Relaxed structures: R-3m GeSb2Te4(0001) on R-3m RbSmS2(10-11)

8 cells of GeSb2Te4(0001) on 4 of RbSmS2(10-11), with [1-210] along [1-210]; the film is strained by +4.7% and −2.9% in the plane and −0.8% along its normal. The learned potential PET-MAD placed the film on the substrate, for up to three pairs of terminations. DFT then relaxed up to 6 Å on each side of the interface, with the rest of the substrate held and the rest of the film rigid, and the same atoms of each slab alone.

The interface (16 Ge, 24 Rb, 48 S, 32 Sb, 24 Sm and 64 Te atoms), relaxed in r2SCAN+rVV10:
208
Lattice="-8.2766 0 0 4.1383 -15.4506 0 0 0 61.44" pbc="T T F"
Rb -2.096 -10.584 6.699
Rb -4.166 -2.859 6.699
S -0.037 -8.368 7.718
S -4.103 -8.317 7.69
S -6.173 -0.591 7.69
S -2.106 -0.643 7.718
Sm -4.153 -14.796 8.764
Sm 0.011 -14.723 8.816
Sm -6.222 -7.07 8.764
Sm -2.058 -6.998 8.816
S -2.088 -12.952 9.491
S -4.157 -5.227 9.491
S 2.087 -13.026 9.554
S 0.018 -5.3 9.554
Rb -4.199 -10.508 10.192
Rb 0.062 -10.523 10.21
Rb -6.268 -2.782 10.192
Rb -2.007 -2.797 10.21
S -2.081 -7.991 11.248
S 2.081 -7.99 11.233
S -4.15 -0.266 11.248
S 0.012 -0.265 11.233
Sm -2.071 -14.018 12.084
Sm 2.074 -14.041 12.098
Sm -4.141 -6.293 12.084
Sm 0.004 -6.316 12.098
S -4.138 -12.409 12.971
S 0 -12.409 12.971
S -6.207 -4.684 12.971
S -2.069 -4.684 12.971
Rb -2.069 -9.942 13.794
Rb 2.069 -9.942 13.794
Rb -4.138 -2.217 13.794
Rb 0 -2.217 13.794
S -2.069 -15.2 14.617
S 2.069 -15.2 14.617
S -4.138 -7.475 14.617
S 0 -7.475 14.617
Sm -4.138 -13.528 15.565
Sm 0 -13.528 15.565
Sm -6.207 -5.802 15.565
Sm -2.069 -5.802 15.565
S -2.069 -11.855 16.512
S 2.069 -11.855 16.512
S -4.138 -4.13 16.512
S 0 -4.13 16.512
Rb -4.138 -9.388 17.335
Rb 0 -9.388 17.335
Rb -6.207 -1.663 17.335
Rb -2.069 -1.663 17.335
S -4.138 -14.646 18.158
S 0 -14.646 18.158
S -6.207 -6.921 18.158
S -2.069 -6.921 18.158
Sm -2.069 -12.973 19.105
Sm 2.069 -12.973 19.105
Sm -4.138 -5.248 19.105
Sm 0 -5.248 19.105
S -4.138 -11.301 20.053
S 0 -11.301 20.053
S -6.207 -3.576 20.053
S -2.069 -3.576 20.053
Rb -2.069 -8.834 20.876
Rb 2.069 -8.834 20.876
Rb -4.138 -1.108 20.876
Rb 0 -1.108 20.876
S -2.069 -14.092 21.699
S 2.069 -14.092 21.699
S -4.138 -6.366 21.699
S 0 -6.366 21.699
Sm -4.14 -12.443 22.623
Sm 0.001 -12.447 22.616
Sm -6.207 -4.714 22.645
Sm -2.068 -4.727 22.642
S -2.064 -10.712 23.523
S 2.064 -10.717 23.522
S -4.129 -2.987 23.544
S -0.006 -2.993 23.542
Rb -4.201 -8.218 24.513
Rb 0.068 -8.235 24.536
Rb -6.267 -0.519 24.512
Rb -2.011 -0.528 24.514
S -4.159 -13.517 25.212
S 0.015 -13.548 25.209
S -2.05 -5.79 25.283
S -6.221 -5.737 25.253
Sm -2.09 -11.781 25.994
Sm 2.087 -11.718 26.025
Sm -4.145 -3.99 26.054
Sm 0.017 -3.933 26.078
S -4.114 -10.321 27.045
S -0.028 -10.395 27.088
S -2.089 -2.578 27.156
S -6.173 -2.547 27.152
Rb -2.036 -8 27.802
Rb -4.103 -0.04 27.789
Te -2.006 -13.52 30.411
Te 2.155 -13.516 30.419
Te 0.095 -9.611 30.445
Te -6.123 -5.796 30.437
Te 0.079 -1.914 30.359
Te -4.079 -9.621 30.469
Te -1.998 -5.736 30.526
Te -4.065 -2.043 30.544
Sb 0.074 -12.207 32.101
Sb 2.128 -8.271 32.134
Sb 0.1 -4.385 32.13
Sb -6.154 -0.602 32.093
Sb -1.97 -0.62 32.101
Sb -4.069 -12.131 32.186
Sb -1.982 -8.324 32.165
Sb -4.09 -4.492 32.25
Te -4.062 -14.641 34.139
Te 0.076 -14.643 34.128
Te -1.993 -10.823 34.116
Te 2.145 -10.837 34.114
Te -6.135 -3.067 34.139
Te -1.985 -3.08 34.122
Te -4.06 -6.935 34.185
Te 0.079 -6.903 34.158
Ge -1.997 -13.282 35.809
Ge 2.142 -13.282 35.809
Ge -4.066 -9.419 35.809
Ge 0.072 -9.419 35.809
Ge -6.135 -5.556 35.809
Ge -1.997 -5.556 35.809
Ge -4.066 -1.694 35.809
Ge 0.072 -1.694 35.809
Te -4.063 -11.98 37.489
Te 0.076 -11.98 37.489
Te -1.994 -8.118 37.489
Te 2.145 -8.118 37.489
Te -4.063 -4.255 37.489
Te 0.076 -4.255 37.489
Te -6.132 -0.392 37.489
Te -1.994 -0.392 37.489
Sb -4.066 -14.517 39.483
Sb 0.072 -14.517 39.483
Sb -1.997 -10.654 39.483
Sb 2.142 -10.654 39.483
Sb -4.066 -6.792 39.483
Sb 0.072 -6.792 39.483
Sb -6.135 -2.929 39.483
Sb -1.997 -2.929 39.483
Te -1.992 -13.207 41.159
Te 2.146 -13.207 41.159
Te -4.061 -9.344 41.159
Te 0.077 -9.344 41.159
Te -6.13 -5.481 41.159
Te -1.992 -5.481 41.159
Te -4.061 -1.619 41.159
Te 0.077 -1.619 41.159
Te -4.062 -12.068 44.097
Te 0.076 -12.068 44.097
Te -1.993 -8.205 44.097
Te 2.145 -8.205 44.097
Te -4.062 -4.343 44.097
Te 0.076 -4.343 44.097
Te -6.131 -0.48 44.097
Te -1.993 -0.48 44.097
Sb -4.065 -14.623 45.776
Sb 0.074 -14.623 45.776
Sb -1.996 -10.76 45.776
Sb 2.143 -10.76 45.776
Sb -4.065 -6.897 45.776
Sb 0.073 -6.897 45.776
Sb -6.134 -3.035 45.776
Sb -1.996 -3.035 45.776
Te -1.993 -13.296 47.768
Te 2.145 -13.296 47.768
Te -4.062 -9.434 47.768
Te 0.076 -9.434 47.768
Te -6.131 -5.571 47.768
Te -1.993 -5.571 47.768
Te -4.062 -1.708 47.768
Te 0.076 -1.708 47.768
Ge -4.066 -11.994 49.452
Ge 0.072 -11.994 49.452
Ge -1.997 -8.131 49.452
Ge 2.142 -8.131 49.452
Ge -4.066 -4.269 49.452
Ge 0.072 -4.269 49.452
Ge -6.135 -0.406 49.452
Ge -1.997 -0.406 49.452
Te -4.063 -14.469 51.099
Te 0.075 -14.469 51.099
Te -1.994 -10.607 51.099
Te 2.144 -10.607 51.099
Te -4.063 -6.744 51.099
Te 0.075 -6.744 51.099
Te -6.132 -2.881 51.099
Te -1.994 -2.881 51.099
Sb -1.994 -13.095 53.111
Sb 2.144 -13.095 53.111
Sb -4.064 -9.232 53.111
Sb 0.075 -9.232 53.111
Sb -6.133 -5.369 53.111
Sb -1.994 -5.369 53.111
Sb -4.064 -1.507 53.111
Sb 0.075 -1.507 53.111
Te -4.062 -11.753 54.789
Te 0.077 -11.753 54.789
Te -6.131 -7.89 54.789
Te -1.992 -7.89 54.789
Te -4.062 -4.027 54.789
Te 0.077 -4.027 54.789
Te -6.131 -0.165 54.789
Te -1.992 -0.165 54.789

The strained slab of R-3m GeSb2Te4(0001) alone (16 Ge, 32 Sb and 64 Te atoms), relaxed in r2SCAN+rVV10:
112
Lattice="-8.2766 0 0 4.1383 -15.4506 0 0 0 38.4" pbc="T T F"
Te -1.991 -13.542 7.024
Te 2.147 -13.542 7.024
Te -4.06 -9.679 7.024
Te 0.078 -9.679 7.024
Te -6.129 -5.816 7.024
Te -1.991 -5.816 7.024
Te -4.06 -1.954 7.024
Te 0.078 -1.954 7.024
Sb -4.063 -12.184 8.704
Sb 0.076 -12.184 8.704
Sb -1.993 -8.321 8.704
Sb 2.145 -8.321 8.704
Sb -4.063 -4.458 8.704
Sb 0.076 -4.458 8.704
Sb -6.132 -0.596 8.704
Sb -1.993 -0.596 8.704
Te -4.06 -14.697 10.694
Te 0.078 -14.697 10.694
Te -1.991 -10.834 10.694
Te 2.147 -10.834 10.694
Te -4.06 -6.972 10.694
Te 0.078 -6.972 10.694
Te -6.129 -3.109 10.694
Te -1.991 -3.109 10.694
Ge -1.996 -13.309 12.366
Ge 2.143 -13.309 12.366
Ge -4.065 -9.446 12.366
Ge 0.073 -9.446 12.366
Ge -6.134 -5.583 12.366
Ge -1.996 -5.583 12.366
Ge -4.065 -1.721 12.366
Ge 0.073 -1.721 12.366
Te -4.062 -12.007 14.046
Te 0.076 -12.007 14.046
Te -1.993 -8.145 14.046
Te 2.146 -8.145 14.046
Te -4.062 -4.282 14.046
Te 0.077 -4.282 14.046
Te -6.131 -0.419 14.046
Te -1.993 -0.419 14.046
Sb -4.065 -14.544 16.04
Sb 0.073 -14.544 16.04
Sb -1.996 -10.681 16.04
Sb 2.143 -10.681 16.04
Sb -4.065 -6.819 16.04
Sb 0.073 -6.819 16.04
Sb -6.134 -2.956 16.04
Sb -1.996 -2.956 16.04
Te -1.991 -13.234 17.715
Te 2.147 -13.234 17.715
Te -4.06 -9.371 17.715
Te 0.078 -9.371 17.715
Te -6.129 -5.508 17.715
Te -1.991 -5.508 17.715
Te -4.06 -1.646 17.715
Te 0.078 -1.646 17.715
Te -4.061 -12.095 20.654
Te 0.077 -12.095 20.654
Te -1.992 -8.232 20.654
Te 2.146 -8.232 20.654
Te -4.061 -4.37 20.654
Te 0.077 -4.37 20.654
Te -6.13 -0.507 20.654
Te -1.992 -0.507 20.654
Sb -4.064 -14.65 22.332
Sb 0.074 -14.65 22.332
Sb -1.995 -10.787 22.332
Sb 2.143 -10.787 22.332
Sb -4.064 -6.924 22.332
Sb 0.074 -6.924 22.332
Sb -6.133 -3.062 22.332
Sb -1.995 -3.062 22.332
Te -1.992 -13.323 24.325
Te 2.146 -13.323 24.325
Te -4.061 -9.461 24.325
Te 0.077 -9.461 24.325
Te -6.13 -5.598 24.325
Te -1.992 -5.598 24.325
Te -4.061 -1.735 24.325
Te 0.077 -1.735 24.325
Ge -4.065 -12.021 26.009
Ge 0.073 -12.021 26.009
Ge -1.996 -8.159 26.009
Ge 2.143 -8.159 26.009
Ge -4.065 -4.296 26.009
Ge 0.073 -4.296 26.009
Ge -6.134 -0.433 26.009
Ge -1.996 -0.433 26.009
Te -4.062 -14.497 27.656
Te 0.076 -14.497 27.656
Te -1.993 -10.634 27.656
Te 2.145 -10.634 27.656
Te -4.062 -6.771 27.656
Te 0.076 -6.771 27.656
Te -6.131 -2.909 27.656
Te -1.993 -2.909 27.656
Sb -1.994 -13.122 29.668
Sb 2.145 -13.122 29.668
Sb -4.063 -9.259 29.668
Sb 0.076 -9.259 29.668
Sb -6.132 -5.397 29.668
Sb -1.993 -5.397 29.668
Sb -4.063 -1.534 29.668
Sb 0.076 -1.534 29.668
Te -4.061 -11.78 31.346
Te 0.078 -11.78 31.346
Te -6.13 -7.917 31.346
Te -1.992 -7.917 31.346
Te -4.061 -4.054 31.346
Te 0.078 -4.054 31.346
Te -6.13 -0.192 31.346
Te -1.992 -0.192 31.346
